Relaxed structures: amorphous SiO2/HfO2 with an oxide layer of 50% Mo and 50% Sr

Each slab has the added oxide between SiO2 below and HfO2 above. Learned potentials melted, quenched and relaxed it. DFT then relaxed only its middle, for up to 12 steps.

A slab (Hf24Mo4O112Si24Sr4), relaxed in r2SCAN:
168
Lattice="10.5 0 0 0 10.5 0 0 0 30" pbc="T T F"
O 6.755 5.609 5.29
O 3.919 6.022 5.28
O 9.316 6.219 5.297
O 10.026 8.776 5.296
O 8.464 3.611 5.464
O 1.366 6.71 5.463
O 8.96 0.891 5.679
Si 8.218 5.173 5.863
Si 10.4 7.28 5.864
O 2.693 2.35 5.977
O 5.055 3.831 6.031
Si 5.292 5.45 5.963
O 0.951 0.298 6.144
Si 9.948 10.167 6.147
Si 2.692 6.386 6.314
Si 8.991 2.382 6.383
Si 4.161 2.634 6.649
O 4.995 1.237 6.671
Si 1.38 1.749 6.742
O 0.071 2.704 6.656
O 3.12 7.67 7.208
O 5.401 6.365 7.33
O 5.299 9.043 7.282
O 2.547 5.173 7.407
O 8.339 5.241 7.482
O 10.437 7.407 7.495
O 9.418 9.768 7.645
O 8.08 2.36 7.737
Si 5.199 0.071 7.797
Si 4.609 7.704 7.865
O 3.86 3.095 8.171
O 1.715 1.569 8.306
O 6.625 0.3 8.505
Si 9.597 8.398 8.495
Si 3.162 4.442 8.735
O 3.906 0.121 8.776
O 8.208 7.57 8.764
Si 8.342 5.941 8.923
Si 7.52 1.535 9.004
Si 2.704 0.975 9.429
O 4.511 7.708 9.497
O 4.358 5.166 9.551
O 1.963 4.348 9.827
O 7.148 5.295 9.781
O 8.759 1.018 9.906
O 9.683 5.727 9.855
O 10.314 8.702 9.903
O 6.545 2.385 9.991
O 1.783 0.102 10.416
O 3.315 2.101 10.396
Si 4.367 6.463 10.544
Si 2.134 4.855 11.375
Si 6.873 5.329 11.384
O 2.946 6.294 11.354
Si 8.901 0.824 11.509
Si 9.797 5.823 11.48
O 5.66 6.405 11.539
Si 10.131 8.78 11.51
Si 6.389 2.411 11.612
Si 1.288 0.425 11.934
O 10.393 1.294 11.928
O 8.818 9.708 11.854
Si 3.457 2.263 11.995
O 6.379 3.958 12.037
O 0.615 5.007 11.958
O 8.326 5.527 12.089
O 10.056 7.302 12.091
O 7.657 1.578 12.213
O 5.009 1.886 12.248
O 2.992 3.801 12.268
O 0.846 9.421 12.379
O 2.427 1.24 12.712
O 4.026 8.922 13.537
O 4.64 0.927 14.746
Sr 1.088 7.628 14.703
Sr 7.741 9.353 14.723
O 2.106 9.83 14.992
Mo 4.138 9.779 15.046
O 7.88 1.134 15.362
O 9.33 7.705 15.406
O 2.859 6.274 15.605
Sr 6.055 2.634 15.824
O 5.606 9.021 15.772
O 0.044 0.3 15.994
O 3.756 3.641 16.205
O 7.885 4.388 16.296
Mo 1.546 10.175 16.826
Mo 3.531 5.241 16.869
O 3.424 9.794 16.939
Hf 8.816 0.957 17.051
O 9.905 2.817 17.144
O 8.267 9.536 17.245
O 10.122 5.744 17.285
O 5.156 5.755 17.317
O 0.802 8.614 17.285
Hf 9.217 7.776 17.382
Mo 9.077 4.32 17.547
O 1.67 1.116 17.882
O 7.075 1.732 17.898
O 7.538 6.967 18.132
O 2.404 5.265 18.28
Sr 5.935 9.37 18.267
O 7.881 4.177 19.013
O 9.652 0.88 19.148
Hf 6.283 5.945 19.317
O 9.964 7.438 19.338
O 4.958 0.842 19.39
O 5.223 4.109 19.42
O 10.447 4.116 19.442
O 5.059 7.476 19.424
Hf 6.22 2.364 19.597
Hf 0.927 1.942 19.662
Hf 1.074 6.147 19.697
O 2.16 7.793 19.794
O 2.667 2.789 20.206
O 7.709 9.363 20.438
O 1.806 0.405 20.505
O 7.722 5.966 20.806
Hf 8.87 0.433 20.935
Hf 3.675 0.726 20.933
O 7.729 2.266 20.879
Hf 9.021 4.153 20.886
Hf 3.731 7.53 20.91
Hf 3.829 4.182 20.993
Hf 8.846 7.739 20.95
O 2.471 5.646 21.059
O 10.256 2.345 21.392
O 5.031 5.868 21.407
O 10.237 5.872 21.404
O 4.467 9.395 21.383
O 4.946 2.397 21.465
O 10.057 9.36 21.494
O 3.743 0.62 23.073
O 8.993 0.625 23.071
O 3.747 4.121 23.074
O 8.996 4.126 23.073
O 3.748 7.626 23.076
O 9 7.618 23.074
O 1.018 0.62 23.267
O 6.267 0.621 23.27
O 1.021 4.121 23.269
O 6.271 4.122 23.268
O 1.026 7.62 23.267
O 6.274 7.619 23.269
Hf 5.153 2.372 23.557
Hf 10.404 2.371 23.554
Hf 5.157 5.87 23.558
Hf 10.406 5.871 23.558
Hf 5.154 9.369 23.558
Hf 10.406 9.369 23.554
Hf 2.489 0.619 24.656
Hf 7.738 0.621 24.655
Hf 2.489 4.118 24.657
Hf 7.741 4.121 24.657
Hf 2.492 7.619 24.659
Hf 7.743 7.62 24.658
O 3.78 2.37 25.026
O 9.031 2.373 25.023
O 3.784 5.868 25.027
O 9.034 5.87 25.029
O 3.784 9.371 25.031
O 9.033 9.373 25.022
O 1.34 2.368 25.084
O 6.59 2.372 25.085
O 1.343 5.871 25.087
O 6.594 5.87 25.087
O 1.341 9.368 25.083
O 6.592 9.369 25.084

A slab (Hf24Mo4O112Si24Sr4), relaxed in r2SCAN:
168
Lattice="10.5 0 0 0 10.5 0 0 0 30" pbc="T T F"
O 9.346 1.275 5.341
O 10.116 6.56 5.326
O 10.09 9.16 5.257
O 9.196 4.045 5.472
O 2.081 8.043 5.566
Si 0.441 7.893 5.838
O 7.469 5.895 6.007
Si 9.2 10.285 6.032
Si 9.087 5.543 6.117
O 7.614 9.796 6.129
O 4.703 9.292 6.156
O 5.853 1.203 6.323
Si 9.341 2.633 6.261
O 4.55 5.86 6.313
Si 3.198 8.731 6.638
Si 6.062 10.117 6.668
O 5.995 3.833 6.784
Si 6.083 5.442 6.78
O 8.076 2.392 7.241
O 0.166 2.857 7.163
O 2.293 9.936 7.232
Si 6.465 2.39 7.266
O 10.027 10.475 7.438
Si 3.392 6.002 7.514
O 0.282 7.858 7.479
O 1.754 5.787 7.581
O 9.614 5.577 7.694
O 3.493 7.612 7.791
Si 1.002 10.329 8.132
O 6.267 6.156 8.223
Si 0.398 6.431 8.29
O 6.15 9.936 8.284
O 3.85 4.76 8.484
O 1.461 1.271 8.713
Si 0.568 2.601 8.706
O 6.029 2.026 8.784
O 1.463 3.801 9.248
Si 6.395 0.554 9.421
O 0.725 9.499 9.492
O 9.768 2.539 9.629
O 7.979 0.582 9.737
Si 2.891 4.285 9.801
Si 6.888 5.895 9.756
O 0.441 6.691 9.822
O 7.074 4.292 10.049
O 8.354 6.566 10.086
O 3.693 3.084 10.486
Si 8.973 1.526 10.563
O 5.654 0.122 10.755
Si 9.72 6.891 10.876
O 2.441 5.282 11.023
O 5.976 6.433 11.003
Si 0.241 9.659 11.017
O 9.923 0.518 11.382
O 9.742 8.425 11.352
Si 7.144 3.664 11.564
O 8.216 2.438 11.661
O 1.532 9.701 11.928
Si 4.198 2.676 11.959
O 5.772 2.978 12.014
O 10.327 5.903 12.029
O 4.019 9.017 12.059
O 3.833 1.137 12.23
Si 4.896 10.387 12.179
Si 1.501 5.767 12.279
O 7.551 4.869 12.568
O 2.058 7.238 12.607
Si 2.566 8.755 12.7
Mo 6.492 6.537 12.887
O 7.428 7.951 12.975
O 3.532 3.523 13.162
O 4.956 6.8 13.54
O 5.803 10.403 13.469
O 0.943 2.128 13.578
O 1.428 4.863 13.607
Sr 8.137 0.349 13.826
Mo 2.12 3.07 14.334
O 2.555 9.214 14.257
O 10.321 9.684 14.272
Sr 9.414 4.614 14.565
O 8.064 2.663 14.653
O 7.208 6.01 14.864
O 3.071 1.91 15.374
Mo 1.023 9.283 15.471
Sr 4.541 10.101 15.697
O 1.348 3.738 15.88
O 4.597 5.881 16.043
O 7.151 0.496 16.146
O 0.371 7.791 16.106
O 6.039 8.168 16.24
Mo 6.185 6.458 16.348
O 1.057 0.27 16.472
Hf 7.52 2.578 16.485
O 2.703 8.696 16.77
O 5.975 3.655 16.959
O 9.047 3.703 17.032
Sr 2.291 6.095 17.11
Hf 2.124 2.241 17.311
Si 6.967 0.073 17.709
O 3.346 3.531 18.031
O 6.905 6.058 18.01
O 5.41 0.14 18.061
O 7.731 9.287 18.247
O 3.047 0.765 18.253
O 7.692 1.399 18.423
Hf 2.171 9.363 18.538
O 0.394 5.291 18.606
O 4.224 5.974 18.646
O 0.654 2.375 18.702
Hf 5.158 4.127 18.719
Hf 9.635 3.79 18.93
O 0.35 9.967 18.932
O 1.9 7.525 19.294
O 7.454 3.907 19.421
O 3.917 8.996 19.689
Hf 4.318 0.539 19.875
O 5.305 2.404 19.875
Hf 7.447 5.958 20.105
O 8.988 7.48 20.088
Hf 0.319 0.93 20.187
Hf 0.526 6.432 20.22
Hf 7.711 8.986 20.169
Hf 4.04 6.991 20.253
O 6.195 7.646 20.283
Hf 7.34 1.996 20.362
O 9.317 2.41 20.426
O 6.183 0.05 20.679
O 2.272 0.296 20.669
O 9.337 5.103 20.687
O 5.615 5.204 20.683
O 2.298 5.574 20.803
O 9.076 10.407 20.793
O 0.528 1.245 22.361
O 4.039 1.239 22.365
O 7.539 1.244 22.363
O 0.523 6.492 22.358
O 4.038 6.489 22.36
O 7.527 6.495 22.361
O 4.031 3.963 22.549
O 0.533 9.219 22.547
O 0.528 3.969 22.552
O 7.528 3.968 22.553
O 4.036 9.216 22.553
O 7.534 9.217 22.558
Hf 2.28 5.082 22.839
Hf 5.78 5.086 22.844
Hf 9.277 5.087 22.842
Hf 2.284 10.335 22.844
Hf 5.787 10.335 22.847
Hf 9.284 10.339 22.845
Hf 0.529 2.502 23.943
Hf 4.032 2.501 23.944
Hf 7.531 2.501 23.944
Hf 4.033 7.749 23.941
Hf 7.533 7.749 23.945
Hf 0.53 7.752 23.938
O 2.281 1.21 24.312
O 5.788 1.211 24.316
O 9.284 1.211 24.318
O 2.28 6.459 24.303
O 5.782 6.46 24.317
O 9.278 6.461 24.313
O 2.28 3.651 24.369
O 5.777 3.652 24.373
O 9.279 3.653 24.371
O 2.281 8.899 24.369
O 5.781 8.901 24.375
O 9.287 8.902 24.371

A slab (Hf24Mo4O112Si24Sr4), relaxed in r2SCAN:
168
Lattice="10.5 0 0 0 10.5 0 0 0 30" pbc="T T F"
O 8.869 8.301 5.316
O 10.175 5.834 5.437
O 0.759 0.532 5.573
O 0.396 3.266 5.619
O 6.502 7.397 5.563
O 6.655 10.052 5.566
O 6.299 2.237 5.702
O 8.28 4 5.717
O 0.887 8.255 5.878
Si 10.03 7.358 6.003
Si 7.415 8.677 5.96
Si 9.808 4.388 6.111
O 5.803 4.938 6.115
Si 6.811 3.659 6.309
Si 0.844 1.93 6.424
Si 6.358 0.833 6.547
Si 0.954 9.727 6.559
Si 6.037 6.415 6.758
O 2.39 1.992 6.987
O 2.43 9.941 7.227
O 4.859 0.7 7.263
O 7.738 0.859 7.445
O 4.779 7.23 7.4
O 10.222 1.77 7.623
O 9.678 7.114 7.567
O 7.6 8.695 7.602
O 10.159 9.803 7.581
Si 3.263 0.778 7.697
O 9.866 4.404 7.726
O 6.827 3.411 7.905
O 7.197 6.24 7.917
Si 9.21 0.554 8.092
Si 8.287 7.394 8.335
O 2.878 5.903 8.467
O 4.265 3.652 8.724
Si 3.914 7.117 8.743
O 1.609 3.822 9.129
Si 5.813 3.206 9.165
Si 0.027 4.211 9.194
O 3.053 0.932 9.293
Si 3.027 4.532 9.317
O 3.268 8.439 9.357
O 5.758 1.618 9.482
O 8.899 0.406 9.672
O 5.027 6.616 9.847
O 8.488 7.42 9.91
O 10.363 5.605 10.03
O 9.895 3.069 10.141
O 6.328 3.901 10.542
O 5.132 9.726 10.738
Si 3.727 8.922 10.841
Si 5.514 0.826 10.868
Si 2.743 0.987 10.89
O 3.331 4.985 10.888
Si 9.251 6.372 10.898
Si 8.448 0.455 11.236
O 1.481 1.841 11.28
Si 4.434 6.134 11.271
O 2.542 9.907 11.345
O 6.939 0.966 11.593
O 4.171 1.479 11.559
Si 0.034 2.567 11.583
O 8.156 5.436 11.602
O 3.72 7.554 11.796
O 8.411 9.432 11.761
O 9.492 1.381 12.04
Si 6.813 4.586 11.964
O 9.99 7.306 12.032
O 5.56 5.639 12.28
O 0.164 3.697 12.664
Si 9.146 8.504 12.825
O 7.049 3.759 13.303
Sr 1.829 7.885 13.483
O 10.287 9.365 13.549
O 8.137 7.711 13.789
O 3.483 9.6 13.865
Sr 9.38 3.784 14.551
O 6.111 9.048 14.62
O 1.391 0.973 14.688
O 2.727 6.015 14.92
Mo 4.669 9.901 15.106
O 8.979 0.679 15.188
O 5.649 6.302 15.233
Mo 0.247 10.357 15.238
O 4.978 1.132 15.308
Sr 5.626 3.521 15.327
Mo 7.165 7.129 15.319
O 8.204 5.765 15.646
O 0.993 8.755 15.642
O 0.659 5.143 16.447
Mo 2.35 5.543 16.54
O 4.059 9.076 16.592
O 10.026 2.829 16.837
O 7.308 8.149 16.77
O 3.463 4.085 16.901
O 0.089 0.2 17.063
Hf 8.795 1.254 17.076
O 7.207 2.568 17.2
O 2.541 7.038 17.56
Sr 0.271 8.46 18.012
Hf 3.853 8.446 18.521
O 8.344 10.206 18.475
Hf 0.094 3.601 18.555
O 5.506 7.12 18.556
O 8.849 4.703 18.749
O 1.837 4.809 18.717
O 8.819 7.385 18.755
O 2.233 9.656 18.751
O 5.443 9.728 18.763
O 5.407 4.261 18.866
Hf 7.137 8.386 18.881
Hf 3.444 3.472 18.974
Hf 7.281 3.396 19.057
O 9.227 2.165 19.201
O 1.598 2.285 19.203
O 3.981 1.681 19.65
Hf 2.037 0.495 20.138
O 6.937 1.782 20.208
Hf 5.416 5.913 20.216
O 3.555 7.057 20.16
Hf 5.402 0.445 20.317
Hf 8.751 0.538 20.273
Hf 8.965 6.088 20.267
O 0.306 7.151 20.275
Hf 1.831 5.987 20.397
O 7.077 7.081 20.524
O 0.136 10.297 20.589
O 3.586 4.496 20.725
O 0.135 4.573 20.724
O 7.162 4.596 20.767
O 7.186 9.739 20.756
O 3.683 9.876 20.83
O 1.889 0.511 22.403
O 5.393 0.506 22.402
O 8.897 0.51 22.407
O 1.893 5.762 22.415
O 5.395 5.757 22.412
O 8.9 5.759 22.411
O 1.896 3.234 22.611
O 5.392 3.23 22.601
O 8.898 3.233 22.606
O 1.897 8.481 22.603
O 5.398 8.479 22.597
O 8.901 8.482 22.601
Hf 3.646 4.348 22.898
Hf 7.145 4.348 22.892
Hf 0.147 4.351 22.899
Hf 0.148 9.601 22.889
Hf 3.647 9.597 22.883
Hf 7.149 9.597 22.886
Hf 1.894 1.759 23.993
Hf 5.393 1.759 23.988
Hf 8.895 1.761 23.993
Hf 1.897 7.015 23.998
Hf 5.398 7.013 23.993
Hf 8.9 7.013 23.994
O 0.145 0.468 24.364
O 3.643 0.466 24.354
O 7.144 0.466 24.359
O 0.144 2.91 24.425
O 3.647 2.908 24.426
O 7.142 2.908 24.416
O 0.146 5.721 24.373
O 3.647 5.72 24.369
O 7.15 5.717 24.364
O 0.148 8.164 24.421
O 3.65 8.162 24.416
O 7.148 8.16 24.414

A slab (Hf24Mo4O112Si24Sr4), relaxed in r2SCAN:
168
Lattice="10.5 0 0 0 10.5 0 0 0 30" pbc="T T F"
O 4.819 0.511 5.268
O 2.461 5.691 5.432
O 5.513 8.206 5.42
O 1.726 8.403 5.535
O 7.354 10.024 5.536
O 10.147 10.12 5.508
O 2.208 0.648 5.596
O 3.628 3.132 5.622
O 5.112 5.533 5.609
O 7.657 6.452 5.574
O 10.402 6.494 5.802
Si 3.611 1.467 5.945
Si 5.764 9.775 5.864
Si 3.704 4.766 6.035
Si 6.106 6.777 6.012
Si 1.202 9.896 6.015
Si 1.471 6.856 6.07
Si 8.765 9.824 6.353
Si 8.962 6.721 6.544
O 8.879 8.307 6.949
O 8.666 0.412 7.543
O 3.866 1.414 7.545
O 5.441 9.821 7.471
O 6.324 6.992 7.618
O 1.096 9.805 7.619
O 8.414 3.063 7.69
O 3.632 4.993 7.655
O 1.766 6.825 7.679
O 8.94 5.704 7.824
Si 7.987 1.631 8.339
Si 5.03 0.634 8.362
O 6.371 1.542 8.412
Si 3.048 6.274 8.5
Si 8.961 4.293 8.62
O 4.09 7.516 8.698
O 0.04 3.918 8.981
Si 5.672 7.347 9.027
Si 0.988 10.249 9.139
O 1.022 1.365 9.182
O 6.43 8.516 9.848
O 10.106 9.8 9.827
O 4.508 0.386 9.87
O 8.514 1.599 9.859
Si 0.832 2.801 9.918
O 7.803 4.397 9.852
O 2.852 5.612 9.933
O 5.844 6.099 9.997
O 2.104 9.375 9.952
O 2.37 3.137 10.283
O 4.962 3.86 10.553
Si 6.38 4.731 10.631
Si 3.376 4.303 10.742
O 10.42 2.711 11.251
Si 8.951 1.961 11.389
Si 6.976 8.767 11.371
Si 9.834 9.706 11.417
Si 4.688 0.14 11.456
O 8.579 8.705 11.474
Si 2.176 8.882 11.504
O 6.207 10.147 11.75
O 2.309 7.321 11.867
O 3.535 9.631 12.029
O 9.336 0.556 12.121
O 7.886 2.74 12.223
O 6.574 5.128 12.224
O 0.732 9.299 12.154
O 3.019 4.723 12.271
O 4.511 1.465 12.415
O 6.62 7.719 12.513
Si 2.93 6.225 12.908
Si 6.017 6.39 13.146
O 4.457 6.664 13.126
Sr 7.944 4.045 14.074
Mo 4.894 1.518 14.248
O 2.191 6.226 14.31
O 6.547 6.052 14.617
O 5.831 0.128 14.715
O 5.672 3.017 14.657
O 3.462 1.449 15.253
O 0.178 6.823 15.822
O 8.228 2.464 16.066
O 7.96 7.781 16.065
O 4.324 5.947 16.342
Hf 2.392 6.397 16.296
O 8.452 5.31 16.454
Sr 7.55 10.216 16.592
Hf 6.279 6.386 16.655
Mo 9.395 7.124 16.931
Sr 3.868 9.892 16.91
Sr 4.185 3.435 17.076
Mo 8.132 3.639 17.348
O 6.411 4.388 17.331
O 1.865 4.809 17.297
O 2.146 8.075 17.347
O 5.678 8.235 17.273
O 5.638 1.199 17.39
O 0.302 1.18 17.559
O 9.892 8.733 17.645
O 9.79 3.772 18.031
O 9.976 6.266 18.509
O 7.456 6.789 18.679
O 7.625 2.655 18.921
O 2.204 10.219 18.934
O 2.116 2.74 18.987
Mo 0.913 1.201 19.135
Hf 0.934 4.676 19.095
Hf 0.927 8.397 19.091
O 4.833 9.916 19.137
O 7.409 9.976 19.061
Hf 5.993 1.237 19.316
O 4.738 6.438 19.26
Hf 5.906 8.121 19.35
O 4.867 3.008 19.359
O 1.742 6.508 19.417
O 10.42 10.233 19.864
O 10.289 2.22 20.133
Hf 8.606 6.386 20.361
O 9.802 7.996 20.437
Hf 3.429 2.76 20.643
O 9.902 4.764 20.557
Hf 3.355 6.62 20.611
Hf 8.611 9.758 20.616
Hf 8.569 3.132 20.692
Hf 3.511 9.978 20.666
O 2.463 4.623 20.925
O 4.701 1.124 20.985
O 7.333 8.126 21.034
O 4.601 8.256 20.996
O 2.081 8.378 20.97
O 2.13 1.166 21.078
O 7.612 1.209 21.065
O 7.395 4.74 21.082
O 3.318 2.947 22.728
O 8.57 2.947 22.746
O 3.313 6.446 22.728
O 8.565 6.451 22.745
O 3.319 9.96 22.729
O 8.574 9.957 22.747
O 0.788 2.947 22.933
O 6.044 2.949 22.938
O 0.785 6.446 22.929
O 6.04 6.451 22.932
O 0.791 9.949 22.934
O 6.045 9.952 22.938
Hf 1.905 1.199 23.215
Hf 7.16 1.2 23.232
Hf 1.901 4.697 23.212
Hf 7.155 4.7 23.228
Hf 1.9 8.198 23.211
Hf 7.155 8.2 23.229
Hf 4.565 2.949 24.319
Hf 9.822 2.945 24.329
Hf 4.564 6.449 24.317
Hf 9.819 6.445 24.328
Hf 9.824 9.947 24.329
Hf 4.567 9.952 24.317
O 0.471 1.196 24.749
O 3.274 1.204 24.69
O 8.528 1.2 24.708
O 0.467 4.696 24.747
O 3.27 4.7 24.685
O 5.71 4.702 24.746
O 8.524 4.698 24.702
O 0.467 8.194 24.744
O 3.271 8.201 24.68
O 5.71 8.2 24.748
O 8.525 8.2 24.702
O 5.714 1.199 24.751

A slab (Hf24Mo4O112Si24Sr4), relaxed in r2SCAN:
168
Lattice="10.5 0 0 0 10.5 0 0 0 30" pbc="T T F"
O 3.032 5.545 5.291
O 1.016 7.548 5.325
O 3.666 2.724 5.367
O 10.329 9.98 5.516
O 8.821 7.913 5.592
O 6.169 8.656 5.716
O 4.324 0.111 5.752
O 1.853 0.997 5.899
O 9.912 2.078 6.012
O 6.963 6.157 5.955
Si 2.386 6.914 5.973
O 3.54 8.05 5.953
Si 10.304 8.427 5.994
Si 3.625 4.202 6.057
Si 3.38 1.358 6.219
Si 0.332 0.782 6.334
Si 7.364 7.682 6.259
Si 4.714 9.126 6.297
O 7.902 3.769 6.444
O 5.187 4.408 6.424
O 10.488 4.592 6.736
Si 6.7 4.818 6.801
Si 9.413 3.357 6.879
O 2.556 3.998 7.28
O 1.871 6.428 7.456
O 10.494 8.426 7.624
Si 1.29 4.928 7.692
O 3.558 1.579 7.826
O 0.295 0.471 7.938
O 7.48 7.823 7.859
O 4.841 9.188 7.898
O 9.469 2.91 8.44
O 6.757 5.049 8.413
Si 10.331 9.633 8.713
O 4.723 3.605 9.04
O 8.763 9.739 9.107
Si 4.195 2.068 9.221
O 0.832 4.571 9.191
Si 7.776 8.47 9.273
Si 5.035 9.654 9.461
O 5.135 0.781 9.594
Si 10.344 3.355 9.696
Si 6.067 4.289 9.665
O 6.444 9.022 9.994
O 8.515 7.299 10.116
O 0.621 9.411 10.1
O 0.752 2.148 10.295
O 6.916 3.042 10.27
O 3.245 2.313 10.494
O 3.91 9.075 10.473
O 5.875 5.389 10.851
O 9.534 3.867 10.985
Si 1.922 2.676 11.291
Si 8.939 7.111 11.655
Si 0.602 9.073 11.682
Si 7.205 2.731 11.853
O 1.47 4.15 11.863
O 10.148 6.117 11.929
O 1.906 8.149 11.926
Si 3.471 8.683 12.012
O 9.596 8.542 12.13
O 8.042 1.471 12.231
Si 10.373 4.539 12.242
Si 6.549 5.487 12.345
O 7.542 4.213 12.494
O 7.578 6.803 12.486
O 5.669 2.506 12.588
O 2.117 1.951 12.72
O 0.72 10.322 12.711
O 4.44 7.743 12.811
O 3.351 10.108 12.858
Si 2.079 0.456 13.329
Sr 7.74 9.982 13.392
O 5.513 5.471 13.539
O 10.108 4.173 13.754
Mo 5.608 2.417 14.433
Sr 1.709 3.444 14.727
Hf 5.005 7.017 14.714
O 5.814 0.688 14.844
O 6.094 8.675 14.815
O 2.004 0.824 14.889
O 4.096 3.002 15.027
O 2.958 6.804 15.106
O 6.943 3.222 15.159
O 8.736 0.359 15.48
Sr 8.621 4.864 15.84
O 6.351 6.071 16.035
O 0.842 5.33 16.127
Hf 5.768 9.696 16.483
Mo 2.272 6.215 16.713
O 3.796 10.472 16.694
Mo 2.094 0.653 16.841
O 0.612 10.252 16.817
O 3.707 5.192 16.942
O 4.744 7.98 17.027
Mo 8.529 1.004 17.09
O 9.347 2.6 17.096
O 1.698 2.365 17.154
O 7.557 9.105 17.234
O 6.783 1.207 17.255
O 2.087 7.869 17.463
Hf 5.52 6.007 17.84
O 9.331 5.142 18.39
O 5.801 4.194 18.529
O 1.694 5.385 18.552
O 2.341 0.038 18.727
O 9.012 0.188 18.725
Hf 0.356 3.764 18.688
Hf 3.61 8.597 18.834
Sr 0.366 8.987 18.939
O 5.508 9.63 18.896
O 6.906 6.81 19.097
Hf 7.477 8.659 19.145
O 4.109 6.736 19.243
O 1.67 2.773 19.811
O 9.553 2.855 19.881
O 9.123 7.783 19.9
O 2.124 7.926 20.101
O 4.286 2.018 20.24
Hf 8.883 5.809 20.197
O 6.949 2.003 20.39
Hf 5.622 3.674 20.352
Hf 2.37 5.976 20.359
Hf 5.554 0.498 20.459
Hf 2.274 1.109 20.488
Hf 8.937 1.203 20.54
O 0.329 5.148 20.733
O 0.349 0.188 20.818
O 7.396 9.973 20.845
O 7.321 4.729 20.942
O 3.8 10.015 20.904
O 3.896 4.701 20.952
O 2.095 0.847 22.569
O 5.603 0.849 22.563
O 9.106 0.843 22.572
O 2.092 6.094 22.569
O 5.601 6.094 22.565
O 9.097 6.093 22.569
O 5.604 8.824 22.748
O 2.096 3.57 22.757
O 5.599 3.572 22.758
O 9.097 3.565 22.758
O 2.1 8.822 22.76
O 9.106 8.819 22.76
Hf 3.853 9.941 23.047
Hf 7.357 9.941 23.047
Hf 0.345 4.689 23.05
Hf 3.847 4.69 23.05
Hf 7.35 4.69 23.052
Hf 0.353 9.942 23.058
Hf 2.098 2.105 24.149
Hf 5.6 2.107 24.147
Hf 2.097 7.356 24.149
Hf 5.6 7.359 24.142
Hf 9.098 2.105 24.153
Hf 9.099 7.354 24.15
O 0.353 0.816 24.529
O 3.854 0.817 24.514
O 7.351 0.818 24.516
O 0.347 6.065 24.521
O 3.848 6.069 24.515
O 7.35 6.068 24.521
O 0.347 3.257 24.578
O 3.848 3.258 24.577
O 7.348 3.259 24.582
O 0.35 8.507 24.585
O 3.853 8.508 24.571
O 7.348 8.509 24.572
